Relaxed surfaces of S5Ge2Li12 (R-3m)

Miller indices refer to the conventional cell with roughly a = 4.0 Å, c = 64.0 Å. A slab's termination, or an adsorbate's site, needn't be the most stable one. Unless it was free, the lattice is the bulk crystal's, which may come from another functional.

A (0001) slab (2 Ge, 12 Li and 5 S atoms), relaxed in r2SCAN with the first 9 atoms held:
19
Lattice="4.0271 0 0 -2.0136 3.4876 0 0 0 33.9493" pbc="T T F"
Li 0 0 11.954
Li 2.014 1.163 13.602
S 0 0 14.42
Li 0 2.325 15.243
Li 0 0 16.873
Ge 0 2.325 18.062
Ge 2.014 1.163 19.171
Li 0 0 20.36
Li 2.014 1.163 21.991
Li 0 0 7.177
S 0 2.325 7.833
Li 2.014 1.163 8.688
Li 0 2.325 10.309
S 2.014 1.163 11.138
S 0 0 22.809
Li 0 2.325 23.637
Li 0 0 25.262
S 0 2.325 26.115
Li 2.014 1.163 26.771

A (10-17) slab (8 Ge, 48 Li and 20 S atoms), relaxed in r2SCAN:
76
Lattice="4.0271 0 0 -2.0136 23.0187 0 0 0 25.8767" pbc="T T F"
Li 2.014 5.566 6.99
Li 0 2.072 7.196
Li 0 21.577 7.331
Ge 0 7.145 7.375
Li 2.014 18.057 7.429
Li 2.014 11.04 7.457
Li 0 14.536 7.502
S 2.014 3.269 7.834
S 2.014 22.771 7.947
S 2.014 15.72 8.142
S 0 19.247 8.053
S 0 12.178 8.196
Ge 2.014 8.288 8.268
Li 0 4.437 8.624
Li 2.014 0.956 8.76
Li 2.014 20.451 8.87
Li 0 9.823 8.992
Li 2.014 13.387 9.033
Li 0 16.925 8.967
Li 0 6.821 10.091
Li 2.014 3.356 10.298
Li 2.014 22.851 10.418
Li 0 19.325 10.525
Li 2.014 15.806 10.615
Li 0 12.307 10.665
Ge 2.014 8.341 10.924
S 0 4.562 11.091
S 2.014 1.037 11.212
S 2.014 20.528 11.318
S 0 17.001 11.42
S 2.014 13.493 11.498
Ge 0 9.724 11.632
Li 2.014 5.736 11.89
Li 0 2.237 11.988
Li 0 21.732 12.097
Li 2.014 18.206 12.203
Li 2.014 11.214 12.347
Li 0 14.682 12.303
Li 2.014 8.106 13.53
Li 0 4.638 13.573
Li 2.014 1.114 13.674
Li 2.014 20.606 13.78
Li 0 17.083 13.889
Li 2.014 13.584 13.986
Ge 0 9.596 14.245
S 2.014 5.827 14.379
S 0 2.318 14.456
S 0 21.81 14.558
S 2.014 18.283 14.664
S 0 14.757 14.786
Ge 2.014 10.979 14.953
Li 0 7.013 15.211
Li 2.014 3.514 15.262
Li 2.014 23.013 15.351
Li 0 19.488 15.458
Li 2.014 15.964 15.579
Li 0 12.499 15.786
Li 2.014 5.933 16.844
Li 0 2.395 16.91
Li 0 9.496 16.885
Li 0 21.888 17.007
Li 2.014 18.364 17.117
Li 0 14.883 17.253
Ge 2.014 11.032 17.609
S 2.014 3.6 17.735
S 0 7.142 17.681
S 0 0.073 17.823
S 0 19.568 17.929
S 2.014 16.051 18.042
Li 2.014 1.263 18.447
Li 0 4.784 18.375
Li 2.014 8.28 18.419
Ge 0 12.175 18.502
Li 2.014 20.762 18.546
Li 0 17.247 18.681
Li 2.014 13.754 18.887

A (10-17) slab (8 Ge, 48 Li and 20 S atoms), relaxed in r2SCAN:
76
Lattice="4.0271 0 0 -2.0136 23.0187 0 0 0 25.8767" pbc="T T F"
Li 2.014 5.629 7.077
Li 0 2.113 7.21
Li 0 21.615 7.327
Ge 0 7.272 7.358
Li 2.014 11.019 7.437
Li 2.014 18.091 7.402
Li 0 14.558 7.46
S 2.014 3.314 7.865
S 0 19.282 8.035
S 2.014 22.809 7.952
S 2.014 15.748 8.098
S 0 12.19 8.154
Ge 2.014 8.268 8.42
Li 0 4.449 8.671
Li 2.014 0.986 8.776
Li 0 16.95 8.931
Li 2.014 20.478 8.86
Li 0 9.868 9.024
Li 2.014 13.406 8.983
Li 0 6.838 10.12
Li 2.014 3.37 10.335
Li 2.014 22.867 10.426
Li 0 19.345 10.508
Li 0 12.342 10.627
Li 2.014 15.835 10.571
Ge 2.014 8.339 11.012
S 0 4.57 11.125
S 2.014 1.047 11.229
S 2.014 20.543 11.311
S 2.014 13.539 11.442
S 0 17.025 11.39
Ge 0 9.771 11.657
Li 2.014 5.738 11.941
Li 0 2.237 12.015
Li 0 21.738 12.101
Li 2.014 18.218 12.182
Li 2.014 11.275 12.281
Li 0 14.707 12.262
Li 0 4.612 13.615
Li 2.014 8.044 13.596
Li 2.014 1.102 13.695
Li 2.014 20.601 13.776
Li 2.014 13.582 13.936
Li 0 17.082 13.862
Ge 0 9.548 14.22
S 2.014 5.781 14.435
S 0 2.295 14.487
S 2.014 18.273 14.648
S 0 21.795 14.565
S 0 14.75 14.751
Ge 2.014 10.98 14.864
Li 0 6.978 15.249
Li 2.014 3.485 15.306
Li 2.014 22.994 15.368
Li 2.014 15.95 15.542
Li 0 19.472 15.451
Li 0 12.482 15.756
Li 0 2.37 16.945
Li 2.014 5.913 16.893
Li 0 9.452 16.853
Li 0 21.86 17.016
Li 2.014 18.334 17.1
Li 0 14.871 17.205
Ge 2.014 11.052 17.457
S 0 7.13 17.722
S 0 0.038 17.842
S 2.014 3.571 17.779
S 0 19.53 17.925
S 2.014 16.006 18.011
Li 0 4.762 18.416
Li 2.014 8.301 18.439
Li 2.014 1.229 18.475
Ge 0 12.047 18.519
Li 2.014 20.723 18.549
Li 0 17.207 18.667
Li 2.014 13.691 18.8

A (0001) slab (2 Ge, 12 Li and 5 S atoms), relaxed in r2SCAN with the first 10 atoms held:
19
Lattice="4.0271 0 0 -2.0136 3.4876 0 0 0 33.9442" pbc="T T F"
Li 0 0 11.954
Li 2.014 1.163 13.597
S 0 0 14.418
Li 0 2.325 15.237
Li 0 0 16.885
S 0 2.325 17.703
Li 2.014 1.163 18.525
Li 0 2.325 20.156
Ge 2.014 1.163 21.345
Ge 0 0 22.454
Li 0 0 7.175
S 0 2.325 7.83
Li 2.014 1.163 8.686
Li 0 2.325 10.306
S 2.014 1.163 11.136
Li 0 2.325 23.617
Li 0 0 25.239
S 0 2.325 26.086
Li 2.014 1.163 26.742

A (1 0 -1 10) slab (8 Ge, 48 Li and 20 S atoms), relaxed in r2SCAN with the first 29 atoms held:
76
Lattice="4.0271 0 0 0 24.4701 0 0 0 27.2166" pbc="T T F"
S 2.014 17.971 11.271
Li 2.014 22.69 11.365
Li 0 9.813 11.712
S 0 14.529 11.808
Li 0 19.244 11.905
Li 2.014 6.367 12.251
S 2.014 11.086 12.346
Li 2.014 15.803 12.441
Li 2.014 0.759 12.637
S 0 7.643 12.883
Li 0 12.361 12.979
Ge 0 2.358 13.095
Li 0 21.799 13.168
Li 2.014 8.915 13.518
Ge 2.014 3.886 13.591
Li 2.014 18.353 13.707
S 2.014 23.071 13.802
Li 0 5.485 14.049
Li 0 14.911 14.244
S 0 19.628 14.34
Li 0 24.347 14.434
Li 2.014 11.47 14.781
S 2.014 16.186 14.877
Li 2.014 20.901 14.974
Li 0 8.024 15.32
S 0 12.743 15.415
Li 0 17.46 15.51
Li 0 2.416 15.706
S 2.014 9.3 15.952
Li 0 18.436 7.14
Li 2.014 15.018 7.706
S 2.014 19.67 7.693
Li 0 11.567 8.249
S 0 16.24 8.191
Li 0 20.838 8.251
S 2.014 12.809 8.731
Li 2.014 8.101 8.801
Li 2.014 17.561 8.832
Li 0 4.635 9.273
S 0 9.356 9.279
Li 0 14.113 9.377
Ge 2.014 0.786 9.825
S 2.014 5.874 9.835
Li 0 23.759 9.786
Li 2.014 10.66 9.92
Li 2.014 20.129 10.052
Ge 0 2.078 10.492
Li 0 7.184 10.464
Li 0 16.69 10.607
S 0 21.481 10.69
Li 2.014 3.629 10.909
Li 2.014 13.251 11.154
Li 2.014 14.03 16.048
Li 2.014 23.442 16.211
Ge 2.014 3.991 16.306
Ge 0 5.549 16.632
Li 0 10.592 16.598
Li 0 20.011 16.753
S 0 0.26 16.893
Li 2.014 7.228 17.077
Li 2.014 16.584 17.288
Li 2.014 1.441 17.449
S 2.014 21.293 17.425
Li 0 13.163 17.826
Li 0 22.527 17.903
S 0 17.858 17.962
Li 2.014 9.712 18.388
Li 2.014 19.103 18.437
S 2.014 14.428 18.499
Li 2.014 4.826 18.793
Ge 0 6.662 18.868
S 0 11.008 19.047
Li 0 15.679 18.974
Li 2.014 12.267 19.523
Ge 2.014 7.177 20.186
Li 0 9.006 20.296

A (1 0 -1 10) slab (8 Ge, 48 Li and 20 S atoms), relaxed in r2SCAN with the first 29 atoms held:
76
Lattice="4.0271 0 0 0 24.4701 0 0 0 27.2166" pbc="T T F"
S 2.014 17.971 11.271
Li 2.014 22.69 11.365
Li 0 9.813 11.712
S 0 14.529 11.808
Li 0 19.244 11.905
Li 2.014 6.367 12.251
S 2.014 11.086 12.346
Li 2.014 15.803 12.441
Li 2.014 0.759 12.637
S 0 7.643 12.883
Li 0 12.361 12.979
Ge 0 2.358 13.095
Li 0 21.799 13.168
Li 2.014 8.915 13.518
Ge 2.014 3.886 13.591
Li 2.014 18.353 13.707
S 2.014 23.071 13.802
Li 0 5.485 14.049
Li 0 14.911 14.244
S 0 19.628 14.34
Li 0 24.347 14.434
Li 2.014 11.47 14.781
S 2.014 16.186 14.877
Li 2.014 20.901 14.974
Li 0 8.024 15.32
S 0 12.743 15.415
Li 0 17.46 15.51
Li 0 2.416 15.706
S 2.014 9.3 15.952
Li 0 18.422 7.135
Li 2.014 15.008 7.708
S 2.014 19.663 7.689
Li 0 11.561 8.25
S 0 16.235 8.191
Li 0 20.822 8.245
S 2.014 12.803 8.73
Li 2.014 8.097 8.799
Li 2.014 17.553 8.833
Li 0 4.628 9.26
S 0 9.347 9.275
Li 0 14.106 9.381
Ge 2.014 0.827 9.749
Li 0 23.742 9.75
S 2.014 5.858 9.829
Li 2.014 10.657 9.925
Li 2.014 20.121 10.048
Ge 0 2.04 10.537
Li 0 7.183 10.471
Li 0 16.683 10.609
S 0 21.492 10.68
Li 2.014 3.652 10.936
Li 2.014 13.247 11.159
Li 2.014 14.024 16.053
Li 2.014 23.431 16.216
Ge 2.014 3.951 16.279
Ge 0 5.526 16.606
Li 0 10.58 16.619
Li 0 20.004 16.757
S 0 0.246 16.882
Li 2.014 7.254 17.078
Li 2.014 16.576 17.291
Li 2.014 1.432 17.417
S 2.014 21.288 17.422
Li 0 13.154 17.834
Li 0 22.52 17.905
S 0 17.858 17.96
Li 2.014 9.667 18.423
Li 2.014 19.096 18.439
S 2.014 14.43 18.498
Li 2.014 4.903 18.743
Ge 0 6.813 18.78
Li 0 15.673 18.977
S 0 11.013 19.057
Li 2.014 12.257 19.523
Ge 2.014 7.121 20.218
Li 0 9.011 20.327

A (10-14) slab (6 Ge, 36 Li and 15 S atoms), relaxed in r2SCAN:
57
Lattice="4.0271 0 0 0 22.0286 0 0 0 24.5752" pbc="T T F"
Li 0 11.658 7.254
Ge 0 8.758 7.424
Li 2.014 15.108 7.778
S 2.014 12.7 8.146
Li 0 18.582 8.152
Li 2.014 6.938 8.257
Li 2.014 0.067 8.461
Li 2.014 10.245 8.521
S 0 16.181 8.583
Li 0 3.594 8.729
S 2.014 19.689 8.908
Li 0 13.757 9.145
S 0 1.188 9.209
S 2.014 4.732 9.489
Li 2.014 17.267 9.547
Ge 0 8.639 9.837
Li 0 20.79 9.855
Li 2.014 2.298 10.145
Li 0 5.833 10.414
Li 2.014 12.454 10.584
Li 0 15.919 11.046
Ge 2.014 9.665 11.062
Li 2.014 19.449 11.368
S 0 13.475 11.632
Li 0 0.964 11.667
Li 2.014 4.516 11.966
S 2.014 17.006 11.983
Li 0 11.147 12.228
Li 0 7.937 12.347
S 0 20.556 12.288
S 2.014 2.078 12.592
Li 2.014 14.568 12.609
S 0 5.609 12.943
Li 0 18.12 12.908
Li 2.014 21.663 13.207
Li 0 3.165 13.529
Ge 2.014 9.419 13.514
Li 2.014 6.63 13.992
Li 0 13.251 14.162
Li 2.014 16.785 14.43
Ge 0 10.444 14.738
Li 0 20.322 14.72
Li 2.014 1.816 15.028
S 2.014 14.351 15.086
Li 0 5.326 15.43
S 0 17.896 15.366
S 2.014 21.423 15.667
Li 0 15.489 15.846
S 0 2.903 15.992
Li 2.014 8.839 16.054
Li 2.014 19.017 16.115
Li 2.014 12.145 16.318
Li 0 0.502 16.423
S 2.014 6.384 16.429
Li 2.014 3.976 16.797
Ge 0 10.326 17.152
Li 0 7.426 17.322
